Relaxed surfaces of KCa2Ni2Ru4P4Si2 (I4/mmm)

Miller indices refer to the conventional cell with roughly a = 4.0 Å, c = 31.5 Å. A slab's termination, or an adsorbate's site, needn't be the most stable one. Unless it was free, the lattice is the bulk crystal's, which may come from another functional.

A (001) slab (4 Ca, 2 K, 4 Ni, 8 P, 8 Ru and 4 Si atoms), relaxed in r2SCAN:
30
Lattice="5.6838 0 0 0 5.6838 0 0 0 31.4526" pbc="T T F"
K 0 0 8.122
P 2.842 0 9.816
P 0 2.842 9.816
Ru 1.428 1.428 10.95
Ru 4.256 1.428 10.95
Ru 1.428 4.256 10.95
Ru 4.256 4.256 10.95
P 0 0 12.102
P 2.842 2.842 12.127
Ca 2.842 0 13.383
Ca 0 2.842 13.383
Si 0 0 14.617
Si 2.842 2.842 14.624
Ni 1.419 1.421 15.726
Ni 4.265 1.421 15.726
Ni 1.419 4.263 15.726
Ni 4.265 4.263 15.726
Si 2.842 0 16.828
Si 0 2.842 16.836
Ca 0 0 18.069
Ca 2.842 2.842 18.069
P 2.842 0 19.326
P 0 2.842 19.35
Ru 1.428 1.414 20.503
Ru 4.256 1.414 20.503
Ru 1.428 4.27 20.503
Ru 4.256 4.27 20.503
P 0 0 21.636
P 2.842 2.842 21.637
K 0 2.842 23.331

A (103) slab (6 Ca, 3 K, 6 Ni, 12 P, 12 Ru and 6 Si atoms), relaxed in r2SCAN:
45
Lattice="4.019 0 0 -2.0095 16.9976 0 0 0 28.3432" pbc="T T F"
Ru 2.01 3.183 7.895
P 0 4.22 8.286
Si 0 6.488 9.123
P 2.01 1.342 9.19
Ru 0 2.346 9.664
Ni 2.01 7.241 9.773
Ca 0 9.591 10.196
K 2.01 15.606 10.395
Ca 2.01 4.537 10.536
Ru 2.01 11.834 11.17
P 0 12.831 11.34
Ni 0 6.79 11.424
Ru 2.01 1.52 11.51
Si 2.01 7.836 11.898
P 0 2.603 11.958
P 2.01 10.11 12.665
Si 0 4.987 12.857
Ru 0 11.224 13.033
P 0 16.736 13.006
Ni 2.01 6.016 13.225
Ru 0 0.781 13.404
Ca 0 8.227 14.149
Ca 2.01 3.069 14.195
K 2.01 14.147 14.172
Ru 2.01 10.515 14.939
Ni 0 5.28 15.119
Ru 2.01 0.072 15.31
P 0 11.558 15.337
Si 2.01 6.309 15.486
P 0 1.186 15.678
Si 0 3.46 16.445
P 2.01 8.693 16.385
Ru 0 9.775 16.833
Ni 2.01 4.506 16.919
P 0 15.462 17.003
Ru 2.01 16.46 17.173
Ca 0 6.759 17.807
K 2.01 12.688 17.948
Ca 2.01 1.705 18.148
Ni 0 4.055 18.57
Ru 2.01 8.95 18.679
Si 2.01 4.808 19.22
P 0 9.954 19.153
P 2.01 7.076 20.057
Ru 0 8.113 20.448

A (116) slab (10 Ca, 5 K, 10 Ni, 20 P, 20 Ru and 10 Si atoms), relaxed in r2SCAN:
75
Lattice="5.6838 0 0 0 18.0351 0 0 0 27.5095" pbc="T T F"
P 0 11.955 7.875
Si 0 6.663 8.227
Ca 2.842 7.671 8.424
K 2.842 14.018 8.353
P 0 1.194 8.456
Ru 1.486 10.488 8.608
Ru 4.197 10.488 8.608
Ca 2.842 2.358 8.781
Ru 1.454 17.582 9.039
Ru 4.23 17.582 9.039
Ni 1.279 5.055 9.056
Ni 4.405 5.055 9.056
P 0 8.824 9.237
Si 0 3.281 9.54
P 0 15.9 9.579
P 2.842 10.931 10.383
Si 2.842 5.349 10.596
P 2.842 17.878 10.792
Ru 1.418 9.205 11.054
Ru 4.265 9.205 11.054
K 0 12.68 11.183
Ni 1.444 3.659 11.314
Ni 4.24 3.659 11.314
Ca 0 6.434 11.271
Ca 0 0.875 11.371
Ru 1.42 16.122 11.406
Ru 4.264 16.122 11.406
P 2.842 7.54 11.781
Si 2.842 1.985 11.986
P 2.842 14.473 12.13
P 0 9.528 12.833
Si 0 3.955 13.074
P 0 16.453 13.206
Ru 1.427 7.878 13.586
Ru 4.257 7.878 13.586
Ca 2.842 5.072 13.689
Ni 1.426 2.3 13.755
Ni 4.258 2.3 13.755
K 2.842 11.318 13.755
Ca 2.842 17.564 13.82
Ru 1.427 14.758 13.923
Ru 4.257 14.758 13.923
P 0 6.182 14.304
Si 0 0.645 14.435
P 0 13.108 14.676
P 2.842 8.163 15.38
Si 2.842 2.615 15.524
P 2.842 15.095 15.729
Ca 0 3.726 16.138
Ru 1.42 6.514 16.103
Ru 4.264 6.514 16.103
Ni 1.444 0.941 16.196
Ni 4.24 0.941 16.196
Ca 0 16.202 16.238
K 0 9.956 16.327
Ru 1.418 13.431 16.455
Ru 4.265 13.431 16.455
P 2.842 4.758 16.718
Si 2.842 17.286 16.914
P 2.842 11.705 17.127
P 0 6.736 17.93
Si 0 1.32 17.97
P 0 13.812 18.272
Ru 1.454 5.054 18.47
Ru 4.23 5.054 18.47
Ni 1.279 17.58 18.453
Ni 4.405 17.58 18.453
Ca 2.842 2.243 18.729
Ru 1.486 12.148 18.901
Ru 4.197 12.148 18.901
P 0 3.407 19.053
Ca 2.842 14.965 19.086
K 2.842 8.618 19.157
Si 0 15.972 19.283
P 0 10.68 19.634

A (101) slab (6 Ca, 3 K, 6 Ni, 12 P, 12 Ru and 6 Si atoms), relaxed in r2SCAN:
45
Lattice="4.019 0 0 -2.0095 16.0192 0 0 0 27.0091" pbc="T T F"
P 2.01 1.984 7.741
Ru 0 2.958 8.006
Ca 2.01 5.405 8.159
Si 2.01 8.635 8.645
Ni 0 7.66 8.871
P 2.01 11.043 8.93
Ru 0 12.136 9.087
K 2.01 15.535 9.337
Ru 2.01 2.632 9.937
P 0 3.79 10.134
Si 0 6.151 10.485
Ni 2.01 7.294 10.535
Ca 0 9.691 10.804
Ru 2.01 12.065 11.029
P 0 13.171 11.087
P 2.01 1.23 11.795
Ru 0 2.337 11.938
Ca 2.01 4.738 12.292
Ni 0 7.121 12.52
Si 2.01 8.21 12.635
P 2.01 10.75 12.937
Ru 0 11.914 13.052
K 2.01 15.011 13.505
Ru 2.01 2.088 13.958
P 0 3.252 14.072
Si 0 5.793 14.375
Ni 2.01 6.882 14.489
Ca 0 9.265 14.717
Ru 2.01 11.666 15.071
P 0 12.773 15.214
P 2.01 0.831 15.922
Ru 0 1.938 15.98
Ca 2.01 4.312 16.206
Ni 0 6.708 16.474
Si 2.01 7.851 16.525
P 2.01 10.212 16.875
Ru 0 11.371 17.072
K 2.01 14.487 17.672
Ru 2.01 1.866 17.922
P 0 2.96 18.079
Ni 2.01 6.342 18.138
Si 0 5.368 18.364
Ca 0 8.598 18.85
Ru 2.01 11.044 19.003
P 0 12.019 19.269

A (102) slab (12 Ca, 6 K, 12 Ni, 24 P, 24 Ru and 12 Si atoms), relaxed in r2SCAN with the first 38 atoms held:
90
Lattice="4.019 0 0 0 32.7859 0 0 0 28.1952" pbc="T T F"
Ca 2.01 24.891 11.75
Ru 2.01 1.101 11.952
Ru 2.01 17.494 11.952
P 2.01 9.726 12.06
P 0 2.233 12.238
Ru 0 10.857 12.347
Ru 0 27.25 12.347
Ca 0 19.853 12.549
P 2.01 28.341 12.622
Si 0 4.659 12.852
Ni 2.01 5.733 13.123
K 2.01 13.93 13.123
Ni 2.01 22.126 13.123
Si 0 23.2 13.395
P 2.01 32.304 13.625
Ca 0 8.006 13.698
Ru 0 0.609 13.9
Ru 0 17.002 13.9
P 0 25.626 14.009
P 2.01 18.133 14.187
Ru 2.01 10.365 14.295
Ru 2.01 26.758 14.295
Ca 2.01 2.968 14.497
P 0 11.455 14.571
Si 2.01 20.559 14.8
Ni 0 5.24 15.072
Ni 0 21.633 15.072
K 0 29.83 15.072
Si 2.01 6.314 15.343
P 0 15.418 15.573
Ca 2.01 23.906 15.646
Ru 2.01 0.116 15.849
Ru 2.01 16.509 15.849
P 2.01 8.74 15.957
P 0 1.248 16.135
Ru 0 9.872 16.243
Ru 0 26.265 16.243
Ca 0 18.868 16.445
P 0 17.626 7.74
Ru 2.01 2.294 8.143
Ru 2.01 18.567 8.116
P 0 3.373 8.399
Ca 0 20.992 8.582
Si 0 5.726 8.952
K 2.01 14.997 9.216
Ni 2.01 6.548 9.507
Si 0 24.18 9.488
Ni 2.01 23.178 9.566
P 2.01 0.636 9.667
Ca 0 8.943 9.689
Ru 0 1.688 10.002
Ru 0 18.023 9.994
P 0 26.559 10.13
P 2.01 19.149 10.326
Ru 2.01 11.298 10.421
P 0 12.301 10.499
Ru 2.01 27.617 10.465
Ca 2.01 3.966 10.602
Si 2.01 21.468 10.962
K 0 30.85 11.021
Ni 0 6.28 11.205
Ni 0 22.587 11.177
Si 2.01 7.364 11.552
P 0 16.408 11.665
P 2.01 27.352 16.53
Si 0 3.609 16.643
Ni 2.01 4.694 16.99
Ni 2.01 21.172 17.018
K 2.01 12.91 17.174
Si 0 22.291 17.233
Ca 0 7.008 17.593
Ru 0 16.142 17.73
P 2.01 31.458 17.696
Ru 0 32.461 17.774
P 0 24.611 17.869
P 2.01 17.201 18.065
Ru 2.01 9.285 18.193
Ru 2.01 25.736 18.201
Ca 2.01 2.031 18.507
P 0 10.337 18.529
Ni 0 20.581 18.629
Ni 0 4.425 18.689
Si 2.01 19.579 18.707
K 0 28.762 18.979
Si 2.01 5.247 19.243
Ca 2.01 22.768 19.613
P 2.01 7.601 19.796
Ru 0 8.679 20.052
Ru 0 25.193 20.079
P 2.01 26.133 20.455

A (105) slab (8 Ca, 4 K, 8 Ni, 16 P, 16 Ru and 8 Si atoms), relaxed in r2SCAN:
60
Lattice="4.019 0 0 -2.0095 18.8024 0 0 0 29.1586" pbc="T T F"
Ru 2.01 2.844 7.907
Ca 0 10.914 8.302
P 0 3.792 8.471
P 2.01 0.801 8.831
Ni 0 7.869 9.069
Si 2.01 8.781 9.275
K 2.01 16.702 9.442
Ru 0 1.689 9.481
Ru 2.01 12.843 9.516
Si 0 5.763 9.791
P 0 13.785 9.838
Ni 2.01 6.744 10.375
P 2.01 10.85 10.642
Ca 2.01 3.67 10.773
Ru 2.01 0.538 11.135
Ru 0 11.874 11.216
Ca 0 8.739 11.689
P 0 1.512 11.788
Ni 0 5.67 12.073
P 0 17.299 12.213
Si 2.01 6.601 12.669
K 2.01 14.505 12.815
Ru 2.01 18.238 12.825
Ru 2.01 10.809 12.945
Si 0 3.637 13.148
P 0 11.756 13.54
Ni 2.01 4.583 13.728
P 2.01 8.741 14.021
Ca 2.01 1.497 14.123
Ru 0 17.141 14.513
Ru 0 9.725 14.646
Ca 0 6.567 15.036
P 2.01 18.125 15.138
Ni 0 3.481 15.43
P 0 15.111 15.619
Si 2.01 4.427 16.01
Ru 2.01 16.058 16.214
Ru 2.01 8.629 16.334
K 2.01 12.361 16.344
Si 0 1.463 16.49
P 0 9.567 16.946
Ni 2.01 2.394 17.086
P 2.01 6.552 17.371
Ca 0 18.128 17.469
Ru 0 14.992 17.943
Ru 0 7.526 18.024
Ca 0 4.394 18.385
P 2.01 16.017 18.516
Ni 0 1.32 18.784
P 0 13.081 19.321
Si 2.01 2.301 19.368
Ru 2.01 14.023 19.643
Ru 2.01 6.375 19.678
K 2.01 10.164 19.717
Si 2.01 18.086 19.883
Ni 2.01 0.195 20.09
P 0 7.263 20.328
P 2.01 4.272 20.688
Ca 0 15.952 20.857
Ru 0 5.22 21.252

A (102) slab (12 Ca, 6 K, 12 Ni, 24 P, 24 Ru and 12 Si atoms), relaxed in r2SCAN:
90
Lattice="4.019 0 0 0 32.7859 0 0 0 28.1952" pbc="T T F"
P 0 17.603 7.781
P 2.01 10.907 8.222
Ru 2.01 18.536 8.163
Ru 0 11.879 8.578
Ca 0 20.937 8.599
Si 0 6.038 8.968
K 2.01 14.988 9.094
Ni 2.01 6.637 9.528
Si 0 24.076 9.461
Ca 0 9.053 9.576
Ni 2.01 23.084 9.573
P 2.01 0.626 9.673
Ru 0 1.531 10.024
Ru 0 17.974 10.042
P 0 26.427 10.028
Ru 2.01 27.493 10.313
Ca 2.01 3.944 10.416
P 2.01 19.099 10.377
Ru 2.01 11.39 10.454
P 0 12.5 10.755
Si 2.01 21.401 11.002
K 0 30.82 10.968
Ni 0 6.318 11.224
Ni 0 22.527 11.185
Si 2.01 7.4 11.578
P 0 16.362 11.723
Ca 2.01 24.867 11.731
Ru 2.01 1.1 11.911
Ru 2.01 17.442 11.995
P 2.01 9.747 12.098
P 0 2.246 12.205
Ru 0 27.191 12.233
Ru 0 10.861 12.377
P 2.01 28.284 12.421
Ca 0 19.781 12.624
Si 0 4.671 12.838
Ni 2.01 5.739 13.11
Ni 2.01 22.118 13.139
K 2.01 13.932 13.212
Si 0 23.189 13.379
P 2.01 32.295 13.591
Ca 0 8.02 13.789
Ru 0 0.604 13.856
Ru 0 16.956 13.971
P 0 25.661 13.972
P 2.01 18.098 14.223
Ru 2.01 26.804 14.224
Ru 2.01 10.369 14.339
Ca 2.01 2.954 14.406
P 0 11.465 14.605
Si 2.01 20.57 14.816
K 0 29.828 14.983
Ni 0 5.235 15.085
Ni 0 21.642 15.056
Si 2.01 6.302 15.357
Ca 2.01 23.978 15.571
Ru 2.01 0.112 15.819
P 0 15.475 15.774
P 2.01 8.728 15.99
Ru 2.01 16.568 15.962
P 0 1.227 16.097
Ru 0 26.317 16.2
Ru 0 9.874 16.284
Ca 0 18.892 16.465
P 2.01 27.397 16.472
Si 0 3.574 16.617
Ni 2.01 4.656 16.971
Ni 2.01 21.233 17.01
K 2.01 12.94 17.227
Si 0 22.359 17.193
P 2.01 31.259 17.44
Ru 0 32.369 17.742
Ca 0 7.03 17.779
P 0 24.66 17.818
Ru 0 16.266 17.882
Ru 2.01 9.443 18.172
P 2.01 17.332 18.167
Ru 2.01 25.785 18.153
P 0 10.347 18.523
Ca 2.01 1.921 18.619
Ni 0 20.676 18.622
Ni 0 4.336 18.668
Si 2.01 19.683 18.734
K 0 28.772 19.101
Si 2.01 4.936 19.228
Ca 2.01 22.822 19.596
Ru 2.01 31.881 19.618
P 0 0.066 19.973
Ru 0 25.223 20.032
P 2.01 26.156 20.414

A (104) slab (12 Ca, 6 K, 12 Ni, 24 P, 24 Ru and 12 Si atoms), relaxed in r2SCAN:
90
Lattice="4.019 0 0 0 35.6195 0 0 0 28.8384" pbc="T T F"
Ru 2.01 2.928 7.95
P 0 3.928 8.428
P 2.01 0.984 9.083
Ca 0 23.109 9.095
Si 0 6.115 9.46
Ru 0 1.943 9.641
Ru 0 20.004 9.561
P 2.01 20.982 10.048
K 0 33.825 10.037
Ni 2.01 6.806 10.174
Ni 2.01 25.02 10.393
Si 0 26.009 10.538
Ru 0 30.107 10.517
Ca 2.01 4.049 10.698
P 0 18 10.671
Ca 0 9.104 10.805
P 2.01 31.021 10.834
Ru 2.01 18.937 11.214
Si 2.01 23.023 11.334
Ru 2.01 0.96 11.41
K 2.01 15.138 11.605
P 0 28.174 11.707
Ni 0 6.207 11.78
Ni 0 24.065 11.827
P 0 1.998 11.95
Ru 2.01 11.256 11.976
P 0 12.233 12.237
Si 2.01 7.203 12.344
Ru 2.01 29.214 12.261
Ca 0 20.997 12.392
P 2.01 34.672 12.74
Ca 2.01 26.168 12.95
Si 0 4.283 13.049
Ru 0 17.93 12.977
Ru 0 0.053 13.231
P 2.01 9.4 13.305
Ni 2.01 5.274 13.509
P 2.01 18.949 13.538
Ni 2.01 23.128 13.586
K 0 31.974 13.678
Ru 0 10.476 13.774
Si 0 24.111 14.1
Ru 0 28.275 14.051
Ca 2.01 2.257 14.22
P 0 15.984 14.279
Ca 0 7.39 14.619
P 2.01 29.283 14.559
Si 2.01 21.156 14.738
Ru 2.01 16.992 14.787
Ru 2.01 34.791 15.064
K 2.01 13.292 15.16
Ni 0 4.373 15.329
Ni 0 22.138 15.252
P 0 26.318 15.301
P 0 0.247 15.533
Ru 2.01 9.594 15.608
Si 2.01 5.364 15.789
Ca 0 19.099 15.889
Ru 2.01 27.336 15.861
P 0 10.595 16.098
Ca 2.01 24.27 16.447
Si 0 2.444 16.495
Ru 0 16.053 16.578
P 2.01 33.034 16.601
P 2.01 7.65 16.888
Ru 0 34.011 16.862
Ni 2.01 21.202 17.011
Ni 2.01 3.441 17.059
P 2.01 17.093 17.131
K 0 30.129 17.234
Ru 0 8.687 17.429
Si 0 22.243 17.505
Ru 0 26.33 17.624
Ca 2.01 0.544 18.033
P 0 14.245 18.004
Ca 0 5.598 18.141
P 2.01 27.267 18.168
Ru 2.01 15.159 18.322
Si 2.01 19.257 18.301
Ni 0 20.247 18.445
Ni 0 2.841 18.664
K 2.01 11.442 18.801
P 0 24.284 18.79
Ru 2.01 7.704 19.197
Ru 2.01 25.263 19.278
Si 2.01 3.532 19.378
Ca 2.01 22.157 19.743
P 0 8.663 19.755
P 2.01 5.719 20.41
Ru 0 6.719 20.889
